Relaxed surfaces of In4AsP3 (P-43m)

Miller indices refer to the conventional cell with roughly a = 6.0 Å. A slab's termination, or an adsorbate's site, needn't be the most stable one. Unless it was free, the lattice is the bulk crystal's, which may come from another functional.

A (110) slab (3 As, 12 In and 9 P atoms), relaxed in r2SCAN+rVV10 with the first 8 atoms held:
24
Lattice="5.9343 0 0 0 8.3924 0 0 0 24.8629" pbc="T T F"
In 1.506 0 11.431
P 2.967 2.098 11.399
In 1.506 4.196 11.366
P 2.967 6.294 11.399
P 0 0 13.497
In 4.428 2.066 13.497
As 0 4.196 13.497
In 4.428 6.327 13.497
P 3.138 2.131 6.999
P 3.138 6.262 6.999
In 1.947 0 7.605
In 1.849 4.196 7.632
In 4.391 2.136 9.239
In 4.391 6.256 9.239
As 5.909 0 9.291
P 5.902 4.196 9.312
P 2.928 2.085 15.576
P 2.928 6.307 15.576
In 1.435 0 15.66
In 1.48 4.196 15.699
In 4.828 2.113 17.234
In 4.828 6.279 17.234
P 0.136 4.196 17.885
As 0.187 0 18.006

A (100) slab (6 As, 24 In and 18 P atoms), relaxed in r2SCAN+rVV10:
48
Lattice="5.9343 0 0 0 11.8686 0 0 0 32.1429" pbc="T T F"
As 5.185 11.274 7.065
P 3.488 9.627 7.195
In 1.402 10.493 8.582
In 2.322 3.541 8.734
In 4.492 1.232 8.844
In 4.142 7.957 8.947
P 2.949 5.927 9.932
P 0.033 2.992 10.008
P 0.14 8.93 10.221
P 2.794 0.015 10.28
In 4.476 4.507 11.483
In 1.569 7.351 11.599
In 4.414 10.378 11.606
In 1.419 1.605 11.686
As 5.882 0.031 13.139
P 2.991 3.069 13.068
As 0.017 5.916 13.105
P 2.986 8.873 13.107
In 4.381 1.564 14.606
In 1.529 4.449 14.643
In 4.46 7.444 14.614
In 1.503 10.367 14.578
P 2.938 0.027 16.049
P 5.923 2.985 16.072
P 2.996 5.961 16.093
P 0.012 8.919 16.071
In 1.474 1.509 17.529
In 1.553 7.499 17.537
In 4.405 10.383 17.5
In 4.431 4.433 17.565
P 2.949 2.939 19.036
As 0.053 5.965 19.004
As 5.918 11.85 19.038
P 2.943 9.003 19.075
In 4.365 1.417 20.544
In 1.521 4.444 20.537
In 4.515 7.54 20.457
In 1.459 10.442 20.66
P 5.795 2.995 21.922
P 3.14 5.949 21.863
P 5.901 8.927 22.135
P 2.985 11.862 22.211
In 1.793 2.023 23.196
In 1.443 7.166 23.299
In 3.613 9.475 23.409
In 4.532 4.558 23.561
P 2.447 3.693 24.948
As 0.749 5.34 25.078

A (210) slab (8 As, 32 In and 24 P atoms), relaxed in r2SCAN+rVV10 with the first 24 atoms held:
64
Lattice="11.8686 0 0 0 13.2695 0 0 0 24.9556" pbc="T T F"
In 1.506 7.288 10.518
In 7.441 7.288 10.518
As 0 2.654 11.151
As 5.934 2.654 11.151
P 2.967 9.289 11.151
P 8.901 9.289 11.151
In 4.428 4.675 11.825
In 10.362 4.675 11.825
In 1.506 11.289 11.784
In 7.441 11.289 11.784
P 2.967 0 12.478
P 8.901 0 12.478
P 0 6.635 12.478
P 5.934 6.635 12.478
In 4.428 8.594 13.131
In 10.362 8.594 13.131
In 1.506 1.98 13.172
In 7.441 1.98 13.172
P 2.967 3.981 13.805
P 8.901 3.981 13.805
As 0 10.616 13.805
As 5.934 10.616 13.805
In 1.506 5.982 14.437
In 7.441 5.982 14.437
In 3.206 6.977 7.201
In 9.14 6.977 7.201
P 2.354 9.97 7.483
P 8.289 9.97 7.483
As 0.66 8.412 8.172
As 6.595 8.412 8.172
P 3.109 1.216 8.277
P 9.044 1.216 8.277
In 1.816 12.305 8.374
In 7.751 12.305 8.374
In 4.454 9.836 9.134
In 10.388 9.836 9.134
In 1.948 3.116 9.478
In 7.882 3.116 9.478
P 3.078 5.37 9.716
P 9.012 5.37 9.716
P 5.791 11.905 9.871
P 11.725 11.905 9.871
In 4.39 0.648 10.441
In 10.324 0.648 10.441
In 4.456 12.661 14.485
In 10.39 12.661 14.485
P 2.836 8.018 15.084
P 8.771 8.018 15.084
P 0.094 1.294 15.284
P 6.028 1.294 15.284
In 4.865 3.534 15.433
In 10.799 3.534 15.433
In 1.525 10.102 15.881
In 7.46 10.102 15.881
In 4.818 7.662 16.565
In 10.753 7.662 16.565
As 0.212 5.412 16.728
As 6.146 5.412 16.728
P 3.662 11.43 16.699
P 9.596 11.43 16.699
P 5.271 10.034 17.452
P 11.205 10.034 17.452
In 5.665 13.03 17.947
In 11.6 13.03 17.947

A (331) slab (8 As, 32 In and 24 P atoms), relaxed in r2SCAN+rVV10 with the first 27 atoms held:
64
Lattice="8.3924 0 0 4.1962 18.2908 0 0 0 24.2366" pbc="T T F"
In 2.13 2.384 9.914
In 6.262 2.384 9.914
In 4.196 11.567 9.956
P 4.196 3.851 10.259
As 8.392 3.851 10.259
P 6.294 12.996 10.259
P 10.49 12.996 10.259
In 2.13 8.16 11.275
In 6.262 8.16 11.275
In 4.196 17.343 11.317
In 8.392 17.358 11.254
P 2.098 0.481 11.621
P 6.294 0.481 11.621
P 4.196 9.627 11.621
As 8.392 9.627 11.621
In 4.196 4.843 12.616
In 6.262 13.936 12.637
In 10.523 13.936 12.637
In 8.392 4.828 12.679
P 2.098 6.257 12.982
P 6.294 6.257 12.982
P 4.196 15.403 12.982
As 8.392 15.403 12.982
In 2.066 1.422 13.998
In 6.327 1.422 13.998
In 4.196 10.619 13.977
In 8.392 10.604 14.04
P 8.392 10.919 7.314
As 4.196 11.036 7.288
P 2.14 1.838 7.357
P 6.253 1.838 7.357
In 4.196 0.448 7.609
In 8.392 0.588 7.591
In 6.3 9.605 7.632
In 10.484 9.605 7.632
P 2.123 7.305 8.709
P 6.269 7.305 8.709
P 8.392 16.448 8.7
As 4.196 16.487 8.658
In 4.196 5.902 8.901
In 8.392 5.997 8.918
In 6.318 15.075 8.959
In 10.467 15.075 8.959
In 8.392 11.554 9.835
P 8.392 2.882 14.247
P 6.292 12.031 14.239
P 10.493 12.031 14.239
As 4.196 2.889 14.283
In 2.079 7.46 15.434
In 6.314 7.46 15.434
In 4.196 16.596 15.447
In 8.392 16.65 15.5
P 8.392 8.844 15.805
P 6.272 17.996 15.809
P 10.513 17.996 15.809
As 4.196 8.91 15.919
In 8.392 4.45 16.277
In 4.196 4.552 16.334
In 6.309 13.605 16.261
In 10.476 13.605 16.261
P 8.392 14.632 17.132
P 2.064 5.515 17.162
P 6.328 5.515 17.162
As 4.196 14.634 17.292

A (310) slab (12 As, 48 In and 36 P atoms), relaxed in r2SCAN+rVV10:
96
Lattice="11.8686 0 0 0 18.7659 0 0 0 25.6285" pbc="T T F"
P 2.301 4.073 7.346
P 2.271 13.332 7.362
As 0.627 2.453 7.739
As 6.031 2.099 7.786
P 0.679 11.852 7.847
In 4.999 18.508 7.829
In 4.984 9.087 7.858
P 5.973 11.369 7.853
In 7.018 16.666 8.529
In 1.722 6.148 8.594
In 6.941 7.208 8.583
In 1.85 15.491 8.573
P 9.059 8.501 8.793
P 9.085 18.014 8.861
In 4.248 3.546 9.022
P 2.821 8.386 9.03
In 4.259 12.827 9
P 2.861 17.777 9.031
In 10.825 3.554 9.391
In 10.866 12.906 9.386
In 7.525 10.396 9.676
In 7.455 1.033 9.783
In 1.428 1.024 9.912
In 1.476 10.444 9.905
P 5.745 5.489 10.011
As 5.794 14.851 9.956
P 11.749 5.725 10.231
As 11.752 15.171 10.2
P 8.928 12.209 10.841
P 8.905 2.857 10.866
In 10.17 7.65 10.879
In 10.17 17.143 10.945
In 4.322 7.433 10.981
In 4.366 16.857 10.989
P 2.918 2.764 11.061
P 2.939 12.175 11.094
P 5.921 0.019 11.711
As 5.94 9.408 11.668
P 0.007 0.078 11.838
In 7.36 4.692 11.829
As 11.852 9.443 11.826
In 7.387 14.025 11.872
In 1.449 4.657 11.999
In 1.438 14.038 12.035
In 4.434 1.786 12.813
In 10.385 1.926 12.778
P 8.818 6.575 12.753
In 10.368 11.35 12.815
P 8.835 15.945 12.763
P 2.883 6.561 12.875
In 4.451 11.211 12.85
P 2.9 15.957 12.865
In 7.383 8.479 13.629
In 7.373 17.864 13.593
As 5.918 3.693 13.803
In 1.426 8.444 13.799
P 5.941 13.058 13.79
In 1.452 17.877 13.756
P 11.856 13.117 13.918
As 0.006 3.728 13.96
P 8.874 0.961 14.535
In 10.256 5.703 14.648
P 8.852 10.372 14.567
In 10.301 15.045 14.64
In 4.236 5.486 14.75
In 4.236 14.759 14.684
P 2.994 0.927 14.787
P 2.971 10.28 14.762
P 5.815 7.411 15.397
As 5.818 16.731 15.428
P 11.679 7.647 15.618
In 7.41 2.692 15.724
In 7.362 12.112 15.717
As 11.728 17.051 15.672
In 1.521 12.103 15.846
In 1.591 2.74 15.953
In 4.932 0.23 16.243
In 4.891 9.582 16.238
In 10.194 0.309 16.629
P 8.755 4.75 16.599
In 10.182 9.59 16.607
P 8.795 14.125 16.598
P 3.125 4.635 16.836
P 3.15 13.888 16.768
In 1.007 5.928 17.045
In 7.656 6.989 17.034
In 1.084 15.236 17.099
In 7.784 16.411 17.056
P 6.613 1.284 17.782
P 0.038 1.768 17.775
In 10.918 4.049 17.771
As 0.096 11.038 17.842
In 10.933 13.394 17.799
As 6.561 10.683 17.889
P 8.235 9.063 18.283
P 8.206 18.57 18.267

A (110) slab (6 As, 24 In and 18 P atoms), relaxed in r2SCAN+rVV10:
48
Lattice="8.3924 0 0 0 11.8686 0 0 0 26.9934" pbc="T T F"
P 2.143 8.792 7.002
P 6.249 8.792 7.002
In 0 9.846 7.622
In 4.196 9.994 7.685
As 0 5.761 8.919
P 4.196 5.831 9.014
As 0 0.108 9.209
In 2.124 7.286 9.153
In 6.268 7.286 9.153
P 4.196 0.106 9.318
In 2.123 1.401 9.879
In 6.269 1.401 9.879
In 4.196 4.691 11.22
In 0 4.718 11.267
P 2.079 8.944 11.251
P 6.314 8.944 11.251
P 2.094 3.209 11.55
P 6.298 3.209 11.55
In 0 10.42 11.48
In 4.196 10.356 11.455
In 2.061 7.576 13.393
In 6.331 7.576 13.393
P 0 0.121 13.509
As 4.196 0.115 13.508
As 4.196 6.049 13.485
P 0 6.055 13.484
In 2.061 1.642 13.6
In 6.331 1.642 13.6
P 2.094 9.143 15.444
P 6.298 9.143 15.444
In 4.196 4.422 15.538
In 0 4.486 15.513
P 2.079 3.01 15.742
P 6.314 3.01 15.742
In 0 10.653 15.727
In 4.196 10.625 15.774
In 2.123 7.336 17.115
In 6.269 7.336 17.115
P 4.196 6.04 17.675
In 2.124 1.352 17.84
In 6.268 1.352 17.84
As 0 6.043 17.785
P 4.196 11.765 17.979
As 0 11.695 18.074
In 4.196 4.06 19.308
In 0 3.912 19.371
P 2.143 2.858 19.991
P 6.249 2.858 19.991
